Relaxed crystal structures

Rh6SnSb (Fm-3m), relaxed in r2SCAN:
{"group": "Fm-3m", "cell": {"a": 7.854}, "sites": [["Rh", "24d", 0, 0.25, 0.25], ["Sn", "4a", 0, 0, 0], ["Sb", "4b", 0.5, 0.5, 0.5]]}

LiPd6Pt (Fm-3m), relaxed in r2SCAN:
{"group": "Fm-3m", "cell": {"a": 7.764}, "sites": [["Pd", "24d", 0, 0.25, 0.25], ["Pt", "4a", 0, 0, 0], ["Li", "4b", 0.5, 0.5, 0.5]]}
